Relaxed structures: Fm-3m Al(111) on P6422 TaSi2(10-10)

14 cells of Al(111) on 3 of TaSi2(10-10), with [1-21] along [1-210]; the film is strained by −0.2% and −2.1% in the plane and +1.1% along its normal. The learned potential PET-MAD placed the film on the substrate, for up to three pairs of terminations. DFT then relaxed up to 6 Å on each side of the interface, with the rest of the substrate held and the rest of the film rigid, and the same atoms of each slab alone.

The interface (Al84Si54Ta27), relaxed in r2SCAN+rVV10:
165
Lattice="4.7672 0 0 0 19.6576 0 0 0 38.4" pbc="T T F"
Si 1.373 2.404 6.824
Si 3.402 6.343 6.827
Si 1.373 8.957 6.824
Si 3.402 12.896 6.827
Si 1.373 15.509 6.824
Si 3.402 19.448 6.827
Si 4.767 4.369 7.251
Si 4.767 10.921 7.251
Si 4.767 17.474 7.251
Ta 1.132 0.007 7.978
Ta 3.637 2.18 7.982
Ta 1.132 6.559 7.978
Ta 3.637 8.733 7.982
Ta 1.132 13.112 7.978
Ta 3.637 15.285 7.982
Si 2.384 4.37 8.603
Si 2.384 10.922 8.603
Si 2.384 17.475 8.603
Si 3.498 0.018 9.409
Si 1.273 2.169 9.408
Si 3.498 6.571 9.409
Si 1.273 8.721 9.408
Si 3.498 13.123 9.409
Si 1.273 15.274 9.408
Ta 4.765 4.369 10.027
Ta 4.765 10.921 10.027
Ta 4.765 17.474 10.027
Si 3.529 2.205 10.683
Si 1.238 6.534 10.68
Si 3.529 8.757 10.683
Si 1.238 13.086 10.68
Si 3.529 15.31 10.683
Si 1.238 19.639 10.68
Si 2.382 4.369 11.296
Si 2.382 10.922 11.296
Si 2.382 17.474 11.296
Ta 3.575 0 12.061
Ta 1.192 2.184 12.061
Ta 3.575 6.553 12.061
Ta 1.192 8.737 12.061
Ta 3.575 13.105 12.061
Ta 1.192 15.289 12.061
Si 4.756 4.36 12.806
Si 0.001 10.922 12.808
Si 4.762 17.471 12.806
Si 3.627 2.167 13.498
Si 1.126 6.55 13.481
Si 3.629 8.733 13.477
Si 1.139 13.107 13.481
Si 3.63 15.283 13.483
Si 1.13 19.655 13.491
Ta 2.373 4.361 14.114
Ta 2.392 10.914 14.118
Ta 2.374 17.462 14.114
Si 1.128 2.171 14.79
Si 3.609 6.556 14.782
Si 1.148 8.735 14.784
Si 3.632 13.101 14.794
Si 1.129 15.284 14.793
Si 3.613 19.635 14.808
Si 4.753 4.351 15.386
Si 0.011 10.917 15.392
Si 4.76 17.457 15.383
Ta 3.573 2.163 16.2
Ta 1.149 6.537 16.206
Ta 3.588 8.764 16.205
Ta 1.19 13.077 16.168
Ta 3.582 15.301 16.21
Ta 1.163 19.626 16.197
Si 2.374 4.344 16.954
Si 2.337 17.461 17.045
Si 2.441 10.976 17.064
Si 1.161 2.161 17.516
Si 3.482 6.538 17.541
Si 1.236 8.821 17.484
Si 3.653 13.11 17.527
Si 1.181 15.217 17.556
Si 3.601 19.594 17.599
Ta 4.758 4.357 18.102
Ta 4.728 17.36 18.106
Ta 0.061 10.977 18.155
Al 1.032 6.829 18.98
Al 3.494 8.721 19.094
Al 3.29 15.082 19.132
Al 2.605 3.441 19.393
Al 2.546 17.686 19.745
Al 2.586 0.813 19.837
Al 2.569 11.474 19.769
Al 0.318 13.063 19.889
Al 0.212 2.186 19.992
Al 3.304 6.069 20.101
Al 1.074 9.28 20.143
Al 0.856 15.702 20.117
Al 0.252 19.106 20.085
Al 0.763 4.807 20.575
Al 2.171 13.221 22.095
Al 2.143 2.068 22.276
Al 2.16 7.666 22.266
Al 4.526 11.822 22.348
Al 2.14 18.891 22.279
Al 4.485 0.621 22.421
Al 4.515 9.036 22.446
Al 2.157 10.445 22.398
Al 4.529 14.595 22.354
Al 2.206 16.046 22.364
Al 4.533 17.451 22.383
Al 4.542 3.359 22.534
Al 4.574 6.3 22.502
Al 2.284 4.837 22.558
Al 1.389 0.609 24.751
Al 3.772 2.013 24.751
Al 1.389 3.417 24.751
Al 3.772 4.821 24.751
Al 1.389 6.225 24.751
Al 3.772 7.629 24.751
Al 1.389 9.033 24.751
Al 3.772 10.437 24.751
Al 1.389 11.842 24.751
Al 3.772 13.246 24.751
Al 1.389 14.65 24.751
Al 3.772 16.054 24.751
Al 1.389 17.458 24.751
Al 3.772 18.862 24.751
Al 2.978 0.609 27.073
Al 0.594 2.013 27.073
Al 2.978 3.417 27.073
Al 0.594 4.821 27.073
Al 2.978 6.225 27.073
Al 0.594 7.629 27.073
Al 2.978 9.033 27.073
Al 0.594 10.437 27.073
Al 2.978 11.842 27.073
Al 0.594 13.246 27.073
Al 2.978 14.65 27.073
Al 0.594 16.054 27.073
Al 2.978 17.458 27.073
Al 0.594 18.862 27.073
Al 4.587 0.604 29.388
Al 2.203 2.008 29.388
Al 4.587 3.412 29.388
Al 2.203 4.817 29.388
Al 4.587 6.221 29.388
Al 2.203 7.625 29.388
Al 4.587 9.029 29.388
Al 2.203 10.433 29.388
Al 4.587 11.837 29.388
Al 2.203 13.241 29.388
Al 4.587 14.645 29.388
Al 2.203 16.049 29.388
Al 4.587 17.454 29.388
Al 2.203 18.858 29.388
Al 1.419 0.598 31.723
Al 3.802 2.002 31.723
Al 1.419 3.406 31.723
Al 3.802 4.81 31.723
Al 1.419 6.214 31.723
Al 3.802 7.618 31.723
Al 1.419 9.022 31.723
Al 3.802 10.427 31.723
Al 1.419 11.831 31.723
Al 3.802 13.235 31.723
Al 1.419 14.639 31.723
Al 3.802 16.043 31.723
Al 1.419 17.447 31.723
Al 3.802 18.851 31.723

The strained slab of Fm-3m Al(111) alone (Al84), relaxed in r2SCAN+rVV10:
84
Lattice="4.7672 0 0 0 19.6576 0 0 0 25.6" pbc="T T F"
Al 2.915 0.547 6.989
Al 0.532 1.951 6.989
Al 2.915 3.355 6.989
Al 0.532 4.759 6.989
Al 2.915 6.163 6.989
Al 0.532 7.567 6.989
Al 2.915 8.971 6.989
Al 0.532 10.376 6.989
Al 2.915 11.78 6.989
Al 0.532 13.184 6.989
Al 2.915 14.588 6.989
Al 0.532 15.992 6.989
Al 2.915 17.396 6.989
Al 0.532 18.8 6.989
Al 4.517 0.543 9.324
Al 2.134 1.948 9.324
Al 4.517 3.352 9.324
Al 2.134 4.756 9.324
Al 4.517 6.16 9.324
Al 2.134 7.564 9.324
Al 4.517 8.968 9.324
Al 2.134 10.372 9.324
Al 4.517 11.776 9.324
Al 2.134 13.181 9.324
Al 4.517 14.585 9.324
Al 2.134 15.989 9.324
Al 4.517 17.393 9.324
Al 2.134 18.797 9.324
Al 1.352 0.544 11.639
Al 3.736 1.948 11.639
Al 1.352 3.353 11.639
Al 3.736 4.757 11.639
Al 1.352 6.161 11.639
Al 3.736 7.565 11.639
Al 1.352 8.969 11.639
Al 3.736 10.373 11.639
Al 1.352 11.777 11.639
Al 3.736 13.181 11.639
Al 1.352 14.585 11.639
Al 3.736 15.99 11.639
Al 1.352 17.394 11.639
Al 3.736 18.798 11.639
Al 2.941 0.544 13.961
Al 0.557 1.948 13.961
Al 2.941 3.353 13.961
Al 0.557 4.757 13.961
Al 2.941 6.161 13.961
Al 0.557 7.565 13.961
Al 2.941 8.969 13.961
Al 0.557 10.373 13.961
Al 2.941 11.777 13.961
Al 0.557 13.181 13.961
Al 2.941 14.585 13.961
Al 0.557 15.99 13.961
Al 2.941 17.394 13.961
Al 0.557 18.798 13.961
Al 4.55 0.54 16.276
Al 2.166 1.944 16.276
Al 4.55 3.348 16.276
Al 2.166 4.752 16.276
Al 4.55 6.156 16.276
Al 2.166 7.561 16.276
Al 4.55 8.965 16.276
Al 2.166 10.369 16.276
Al 4.55 11.773 16.276
Al 2.166 13.177 16.276
Al 4.55 14.581 16.276
Al 2.166 15.985 16.276
Al 4.55 17.389 16.276
Al 2.166 18.793 16.276
Al 1.382 0.533 18.611
Al 3.766 1.938 18.611
Al 1.382 3.342 18.611
Al 3.766 4.746 18.611
Al 1.382 6.15 18.611
Al 3.766 7.554 18.611
Al 1.382 8.958 18.611
Al 3.766 10.362 18.611
Al 1.382 11.766 18.611
Al 3.766 13.17 18.611
Al 1.382 14.574 18.611
Al 3.766 15.979 18.611
Al 1.382 17.383 18.611
Al 3.766 18.787 18.611

The interface (Al84Si54Ta27), relaxed in r2SCAN+rVV10:
165
Lattice="4.7672 0 0 0 19.6576 0 0 0 38.4" pbc="T T F"
Ta 2.384 4.369 6.753
Ta 2.384 10.921 6.753
Ta 2.384 17.474 6.753
Si 3.484 0.061 7.062
Si 1.293 2.124 7.066
Si 3.484 6.613 7.062
Si 1.293 8.677 7.066
Si 3.484 13.166 7.062
Si 1.293 15.229 7.066
Si 0.001 4.371 7.705
Si 0.001 10.923 7.705
Si 0.001 17.476 7.705
Ta 3.566 2.202 8.52
Ta 1.2 6.541 8.514
Ta 3.566 8.754 8.52
Ta 1.2 13.093 8.514
Ta 3.566 15.307 8.52
Ta 1.2 19.646 8.514
Si 2.384 4.37 9.341
Si 2.384 10.923 9.341
Si 2.384 17.475 9.341
Si 1.231 2.187 9.889
Si 3.538 6.548 9.884
Si 1.231 8.74 9.889
Si 3.538 13.101 9.884
Si 1.231 15.292 9.889
Si 3.538 19.654 9.884
Ta 0 4.366 10.596
Ta 0 10.918 10.596
Ta 0 17.471 10.596
Si 1.251 0.004 11.217
Si 3.516 2.18 11.221
Si 1.251 6.556 11.217
Si 3.516 8.733 11.221
Si 1.251 13.108 11.217
Si 3.516 15.285 11.221
Si 2.384 4.368 11.863
Si 2.384 10.921 11.863
Si 2.384 17.473 11.863
Ta 3.575 0 12.618
Ta 1.192 2.184 12.618
Ta 3.575 6.553 12.618
Ta 1.192 8.737 12.618
Ta 3.575 13.105 12.618
Ta 1.192 15.289 12.618
Si 4.763 4.364 13.394
Si 4.765 10.917 13.387
Si 0 17.477 13.391
Si 1.137 0.004 14.04
Si 3.62 2.183 14.03
Si 1.142 6.542 14.019
Si 3.627 8.729 14.044
Si 1.142 13.101 14.037
Si 3.62 15.295 14.023
Ta 2.381 4.363 14.668
Ta 2.382 10.916 14.669
Ta 2.383 17.476 14.669
Si 1.103 2.201 15.341
Si 3.656 6.532 15.328
Si 1.122 8.736 15.326
Si 3.659 13.083 15.331
Si 1.103 15.307 15.336
Si 3.648 19.652 15.337
Si 4.755 4.358 16.03
Si 0.002 10.895 16.028
Si 4.761 17.496 16.03
Ta 1.243 0.02 16.737
Ta 3.498 2.186 16.734
Ta 1.256 6.531 16.712
Ta 3.532 8.701 16.748
Ta 1.252 13.096 16.746
Ta 3.496 15.301 16.717
Si 2.415 10.901 17.541
Si 2.351 4.357 17.627
Si 2.375 17.503 17.57
Si 1.018 2.273 18.041
Si 3.753 6.364 17.995
Si 1.095 8.778 17.976
Si 3.72 12.993 17.984
Si 1.022 15.47 17.998
Si 3.754 19.611 18.029
Al 0.952 11.976 19.5
Al 3.461 15.951 19.522
Al 0.982 6.315 19.683
Al 3.415 2.027 19.767
Al 1.012 0.466 19.935
Al 3.282 7.828 20.011
Al 3.376 4.855 20.145
Al 3.315 10.58 20.085
Al 1.025 17.351 20.092
Al 1.003 3.536 20.208
Al 0.871 9.222 20.347
Al 1.021 14.586 20.341
Al 3.365 18.656 20.26
Al 3.352 13.312 20.405
Al 2.496 0.665 22.375
Al 0.096 2.015 22.357
Al 2.464 6.267 22.355
Al 0.084 7.618 22.42
Al 0.093 16.102 22.428
Al 2.498 3.434 22.476
Al 0.103 4.875 22.476
Al 2.49 9.06 22.502
Al 0.077 10.498 22.545
Al 2.462 11.835 22.477
Al 2.481 17.458 22.524
Al 0.132 18.894 22.474
Al 0.126 13.245 22.567
Al 2.506 14.705 22.571
Al 4.086 0.635 24.827
Al 1.702 2.039 24.827
Al 4.086 3.443 24.827
Al 1.702 4.847 24.827
Al 4.086 6.251 24.827
Al 1.702 7.656 24.827
Al 4.086 9.06 24.827
Al 1.702 10.464 24.827
Al 4.086 11.868 24.827
Al 1.702 13.272 24.827
Al 4.086 14.676 24.827
Al 1.702 16.08 24.827
Al 4.086 17.484 24.827
Al 1.702 18.889 24.827
Al 0.907 0.635 27.149
Al 3.291 2.039 27.149
Al 0.907 3.443 27.149
Al 3.291 4.847 27.149
Al 0.907 6.251 27.149
Al 3.291 7.656 27.149
Al 0.907 9.06 27.149
Al 3.291 10.464 27.149
Al 0.907 11.868 27.149
Al 3.291 13.272 27.149
Al 0.907 14.676 27.149
Al 3.291 16.08 27.149
Al 0.907 17.484 27.149
Al 3.291 18.889 27.149
Al 2.516 0.631 29.464
Al 0.133 2.035 29.464
Al 2.516 3.439 29.464
Al 0.133 4.843 29.464
Al 2.516 6.247 29.464
Al 0.133 7.651 29.464
Al 2.516 9.055 29.464
Al 0.133 10.46 29.464
Al 2.516 11.864 29.464
Al 0.133 13.268 29.464
Al 2.516 14.672 29.464
Al 0.133 16.076 29.464
Al 2.516 17.48 29.464
Al 0.133 18.884 29.464
Al 4.116 0.624 31.799
Al 1.732 2.028 31.799
Al 4.116 3.432 31.799
Al 1.732 4.836 31.799
Al 4.116 6.24 31.799
Al 1.732 7.645 31.799
Al 4.116 9.049 31.799
Al 1.732 10.453 31.799
Al 4.116 11.857 31.799
Al 1.732 13.261 31.799
Al 4.116 14.665 31.799
Al 1.732 16.069 31.799
Al 4.116 17.473 31.799
Al 1.732 18.877 31.799
